Relaxed structures: I41/amd ZrSiO4(110) on I4/mmm Ca4Sb2O(001)

3 cells of ZrSiO4(110) on 4 of Ca4Sb2O(001), with [1-10] along [010]; the film is strained by +4.2% and +0.2% in the plane and −2.1% along its normal. The learned potential PET-MAD placed the film on the substrate, for up to three pairs of terminations. DFT then relaxed up to 6 Å on each side of the interface, with the rest of the substrate held and the rest of the film rigid, and the same atoms of each slab alone.

The interface (48 Ca, 108 O, 24 Sb, 24 Si and 24 Zr atoms), relaxed in r2SCAN+rVV10:
228
Lattice="-9.358 0 0 -4.679 -9.358 0 0 0 56" pbc="T T F"
Ca -9.358 -4.679 7.353
Ca -4.679 -4.679 7.353
Ca -4.679 0 7.353
Ca 0 0 7.353
Sb -11.701 -7.017 7.589
Sb -7.022 -7.017 7.589
Sb -7.022 -2.338 7.589
Sb -2.343 -2.338 7.589
O -9.358 -4.681 9.822
O -4.679 -4.681 9.822
O -4.679 -0.002 9.822
O 0 -0.002 9.822
Ca -9.357 -7.02 9.88
Ca -4.678 -7.02 9.88
Ca -7.02 -4.682 9.879
Ca -2.341 -4.682 9.879
Ca -9.357 -2.341 9.88
Ca -4.678 -2.341 9.88
Ca -7.02 -0.003 9.879
Ca -2.341 -0.003 9.879
Sb -11.697 -7.019 12.146
Sb -7.019 -7.019 12.146
Sb -7.018 -2.339 12.146
Sb -2.339 -2.339 12.146
Ca -9.358 -4.679 12.568
Ca -4.679 -4.679 12.568
Ca -4.679 0 12.568
Ca 0 0 12.568
Ca -11.697 -7.019 15.322
Ca -7.019 -7.019 15.322
Ca -7.018 -2.339 15.322
Ca -2.339 -2.339 15.322
Sb -9.358 -4.679 15.745
Sb -4.679 -4.679 15.745
Sb -4.679 0 15.745
Sb 0 0 15.745
O -11.697 -7.019 18.009
Ca -9.358 -7.019 18.009
O -7.019 -7.019 18.009
Ca -4.679 -7.019 18.009
Ca -7.019 -4.679 18.009
Ca -2.339 -4.679 18.009
Ca -9.358 -2.339 18.009
O -7.018 -2.339 18.009
Ca -4.679 -2.339 18.009
O -2.339 -2.339 18.009
Ca -7.019 0 18.009
Ca -2.339 0 18.009
Sb -9.358 -4.679 20.273
Sb -4.679 -4.679 20.273
Sb -4.679 0 20.273
Sb 0 0 20.273
Ca -11.697 -7.019 20.695
Ca -7.019 -7.019 20.695
Ca -7.018 -2.339 20.695
Ca -2.339 -2.339 20.695
Ca -9.358 -4.679 23.449
Ca -4.679 -4.679 23.449
Ca -4.679 0 23.449
Ca 0 0 23.449
Sb -11.697 -7.019 23.871
Sb -7.019 -7.019 23.871
Sb -7.018 -2.339 23.871
Sb -2.339 -2.339 23.871
O -14.014 -9.336 25.837
O -4.703 -4.691 25.877
Ca -9.351 -7.014 26.098
O -9.306 -4.727 26.097
Ca -6.987 -4.701 26.096
Ca -2.351 -4.687 26.122
Ca -9.361 -2.354 26.092
Ca -4.664 -2.375 26.065
Ca -7.088 -0.003 26.094
Ca -2.274 -0.019 26.086
O -9.418 -9.338 26.22
Ca -4.667 -7.008 26.192
Sb -2.298 -2.393 28.148
Sb -7.12 -2.298 28.408
Sb -6.918 -7.225 28.492
Ca -4.707 -0.05 28.608
Sb -11.822 -6.645 28.711
Ca -9.15 -4.894 28.879
Ca -4.821 -4.26 29.227
Ca -0.215 -0.236 29.345
O -7.717 -0.259 30.706
O -9.734 -8.591 30.752
O -2.056 -0.72 30.774
O -8.479 -6.035 30.934
O -6.402 -4.123 30.91
O -3.522 -3.355 30.942
Si -11.306 -8.577 31.363
Zr -7.728 -8.223 31.488
Si -2.668 -2.064 31.539
Si -7.349 -5.175 31.693
Zr -11.884 -5.123 31.734
Zr -7.196 -2.151 31.71
O -12 -7.209 31.964
O -1.618 -3.13 32.327
O -6.504 -6.386 32.437
O -8.131 -3.994 32.57
O -3.558 -1.108 32.551
O -6.363 -0.291 32.625
O -5.809 -8.713 32.99
O -8.8 -1.616 32.982
O -10.423 -5.532 33.136
O -4.091 -4.951 33.072
O -5.753 -2.652 33.106
O -8.812 -7.87 33.188
Si -0.302 -0.501 33.82
Zr -5.054 -6.873 33.936
Si -4.917 -3.773 33.926
Zr -9.637 -3.577 33.942
Si -9.671 -6.74 33.993
Zr -4.915 -0.647 33.984
O -13.448 -8.773 34.695
O -1.151 -1.602 34.722
O -10.562 -7.813 34.83
O -8.754 -5.684 34.834
O -5.83 -4.838 34.757
O -4.049 -2.688 34.798
O -6.437 -7.254 35.38
O -3.505 -6.329 35.37
O -11.108 -4.116 35.388
O -8.163 -3.192 35.374
O -6.417 -1.027 35.403
O -3.477 -0.106 35.403
Zr -11.98 -8.352 36.23
Si -7.3 -8.351 36.231
Zr -7.301 -5.233 36.23
Si -2.621 -5.232 36.231
Si -7.3 -2.112 36.231
Zr -2.622 -2.114 36.23
O -8.166 -7.252 37.081
O -11.113 -6.333 37.079
O -3.487 -4.133 37.081
O -6.434 -3.213 37.079
O -8.166 -1.014 37.081
O -1.755 -0.094 37.079
O -10.507 -8.812 37.667
O -4.096 -7.893 37.669
O -5.828 -5.693 37.667
O -8.775 -4.774 37.669
O -10.507 -2.574 37.667
O -4.096 -1.654 37.669
Zr -9.639 -6.79 38.517
Si -4.962 -6.792 38.517
Si -9.641 -3.672 38.517
Zr -4.96 -3.671 38.517
Si -4.962 -0.553 38.517
Zr -0.281 -0.552 38.517
O -8.778 -8.813 39.37
O -5.825 -7.891 39.368
O -4.099 -5.694 39.37
O -10.504 -4.772 39.368
O -8.778 -2.575 39.37
O -5.825 -1.652 39.368
O -11.116 -7.253 39.954
O -8.165 -6.33 39.955
O -6.437 -4.133 39.954
O -3.486 -3.211 39.955
O -1.758 -1.014 39.954
O -8.165 -0.091 39.955
Si -11.979 -8.351 40.806
Zr -7.301 -8.352 40.805
Si -7.3 -5.232 40.806
Zr -2.622 -5.233 40.805
Zr -7.301 -2.114 40.805
Si -2.621 -2.112 40.806
O -12.845 -7.252 41.656
O -6.434 -6.333 41.654
O -8.166 -4.133 41.656
O -1.755 -3.213 41.654
O -3.487 -1.014 41.656
O -6.434 -0.094 41.654
O -5.828 -8.812 42.241
O -8.775 -7.893 42.244
O -10.507 -5.693 42.241
O -4.096 -4.774 42.244
O -5.828 -2.574 42.241
O -8.775 -1.654 42.244
Si -9.641 -6.792 43.092
Zr -4.96 -6.79 43.092
Zr -9.639 -3.671 43.092
Si -4.962 -3.672 43.092
Zr -4.96 -0.552 43.092
Si -0.283 -0.553 43.092
O -13.468 -8.807 43.948
O -10.493 -7.895 43.948
O -8.789 -5.688 43.948
O -5.814 -4.776 43.948
O -4.11 -2.569 43.948
O -1.135 -1.657 43.948
O -6.451 -7.255 44.518
O -3.473 -6.327 44.52
O -11.13 -4.136 44.518
O -8.152 -3.208 44.52
O -6.451 -1.017 44.518
O -3.473 -0.089 44.52
Zr -11.98 -8.354 45.383
Si -7.301 -8.35 45.371
Zr -7.301 -5.234 45.383
Si -2.622 -5.231 45.371
Si -7.301 -2.112 45.371
Zr -2.622 -2.115 45.383
O -8.2 -7.256 46.216
O -11.084 -6.325 46.22
O -3.521 -4.137 46.216
O -6.405 -3.205 46.22
O -8.2 -1.018 46.216
O -1.726 -0.086 46.22
O -10.639 -8.937 46.852
O -3.969 -7.771 46.85
O -5.96 -5.817 46.852
O -8.648 -4.652 46.85
O -10.639 -2.698 46.852
O -3.969 -1.532 46.85
Zr -9.64 -6.788 47.588
Zr -4.961 -3.669 47.588
Zr -0.282 -0.549 47.588
Si -4.961 -6.79 47.798
Si -9.64 -3.671 47.798
Si -4.961 -0.551 47.798
O -9.08 -8.562 48.584
O -5.517 -8.137 48.587
O -4.401 -5.443 48.584
O -10.196 -5.018 48.587
O -9.08 -2.323 48.584
O -5.517 -1.898 48.587

The strained slab of I41/amd ZrSiO4(110) alone (96 O, 24 Si and 24 Zr atoms), relaxed in r2SCAN+rVV10:
144
Lattice="-9.358 0 0 -4.679 -9.358 0 0 0 32" pbc="T T F"
O -7.313 -0.63 6.939
O -9.645 -8.65 7.109
O -2.168 -0.898 7.109
O -6.664 -3.916 7.206
O -3.273 -3.519 7.216
O -7.76 -6.55 7.31
Si -11.19 -8.733 7.647
O -11.881 -7.216 7.772
Zr -7.826 -8.54 7.865
Si -2.671 -2.176 7.974
Si -7.193 -5.218 8.056
Zr -2.583 -5.133 8.248
Zr -7.223 -2.218 8.208
O -1.646 -3.183 8.879
O -6.097 -5.96 9.03
O -8.246 -4.252 8.96
O -3.633 -1.252 8.976
O -6.385 -0.18 9.105
O -5.826 -8.738 9.471
O -8.808 -1.678 9.465
O -8.746 -7.957 9.641
O -10.467 -5.7 9.579
O -5.816 -2.721 9.626
O -3.917 -4.843 9.681
Si -0.315 -0.54 10.3
Si -9.627 -6.833 10.445
Zr -9.618 -3.68 10.398
Zr -5.08 -6.874 10.469
Si -4.914 -3.771 10.478
Zr -4.944 -0.647 10.465
O -13.437 -8.824 11.171
O -1.155 -1.636 11.212
O -10.51 -7.894 11.311
O -8.751 -5.74 11.288
O -4.088 -2.643 11.319
O -5.746 -4.841 11.372
O -8.152 -3.24 11.838
O -6.458 -7.276 11.87
O -3.484 -6.393 11.855
O -11.113 -4.166 11.853
O -6.431 -1.054 11.88
O -3.477 -0.135 11.875
Zr -11.983 -8.39 12.711
Si -7.303 -8.388 12.712
Si -11.982 -5.269 12.712
Zr -7.304 -5.27 12.711
Zr -2.625 -2.151 12.711
Si -7.303 -2.15 12.712
O -8.169 -7.29 13.563
O -11.117 -6.37 13.56
O -3.49 -4.17 13.563
O -6.438 -3.251 13.56
O -8.169 -1.051 13.563
O -1.759 -0.131 13.56
O -10.51 -8.849 14.148
O -5.831 -5.73 14.148
O -10.51 -2.611 14.148
O -4.099 -7.93 14.15
O -8.778 -4.811 14.15
O -4.099 -1.691 14.15
Zr -9.642 -6.827 14.999
Si -4.966 -6.829 14.998
Si -9.645 -3.71 14.998
Zr -4.963 -3.708 14.999
Zr -9.642 -0.589 14.999
Si -4.966 -0.59 14.998
O -5.829 -7.928 15.85
O -10.508 -4.809 15.85
O -5.829 -1.69 15.85
O -8.782 -8.85 15.851
O -4.103 -5.731 15.851
O -8.782 -2.612 15.851
O -11.119 -7.29 16.435
O -8.168 -6.367 16.437
O -6.44 -4.171 16.435
O -3.489 -3.248 16.437
O -1.761 -1.051 16.435
O -8.168 -0.129 16.437
Si -11.982 -8.388 17.287
Zr -7.304 -8.39 17.286
Zr -11.983 -5.27 17.286
Si -7.303 -5.269 17.287
Zr -7.304 -2.151 17.286
Si -2.624 -2.15 17.287
O -12.848 -7.29 18.137
O -6.438 -6.37 18.135
O -8.169 -4.17 18.137
O -1.759 -3.251 18.135
O -3.49 -1.051 18.137
O -6.438 -0.131 18.135
O -5.831 -8.849 18.723
O -8.778 -7.93 18.725
O -10.51 -5.73 18.723
O -4.099 -4.811 18.725
O -5.831 -2.611 18.723
O -8.778 -1.691 18.725
Si -9.645 -6.829 19.573
Zr -4.963 -6.827 19.574
Zr -9.642 -3.708 19.574
Si -4.966 -3.71 19.573
Si -9.645 -0.59 19.573
Zr -4.963 -0.589 19.574
O -13.472 -8.844 20.429
O -10.497 -7.932 20.43
O -8.793 -5.725 20.429
O -5.818 -4.813 20.43
O -4.114 -2.606 20.429
O -1.139 -1.694 20.43
O -6.454 -7.293 20.999
O -3.476 -6.364 21.001
O -11.133 -4.173 20.999
O -8.155 -3.245 21.001
O -6.454 -1.054 20.999
O -3.476 -0.126 21.001
Zr -11.983 -8.391 21.864
Si -7.304 -8.387 21.852
Si -11.983 -5.268 21.852
Zr -7.304 -5.271 21.864
Zr -2.625 -2.152 21.864
Si -7.304 -2.149 21.852
O -8.203 -7.294 22.698
O -11.087 -6.362 22.701
O -3.524 -4.174 22.698
O -6.408 -3.243 22.701
O -8.203 -1.055 22.698
O -1.729 -0.123 22.701
O -10.642 -8.974 23.334
O -3.972 -7.808 23.332
O -5.963 -5.854 23.334
O -8.651 -4.689 23.332
O -10.642 -2.735 23.334
O -3.972 -1.57 23.332
Zr -9.644 -6.825 24.069
Zr -4.965 -3.706 24.069
Zr -9.644 -0.587 24.069
Si -4.964 -6.827 24.279
Si -9.643 -3.708 24.279
Si -4.964 -0.589 24.279
O -9.084 -8.599 25.065
O -5.521 -8.174 25.068
O -4.405 -5.48 25.065
O -10.2 -5.055 25.068
O -9.084 -2.361 25.065
O -5.521 -1.935 25.068
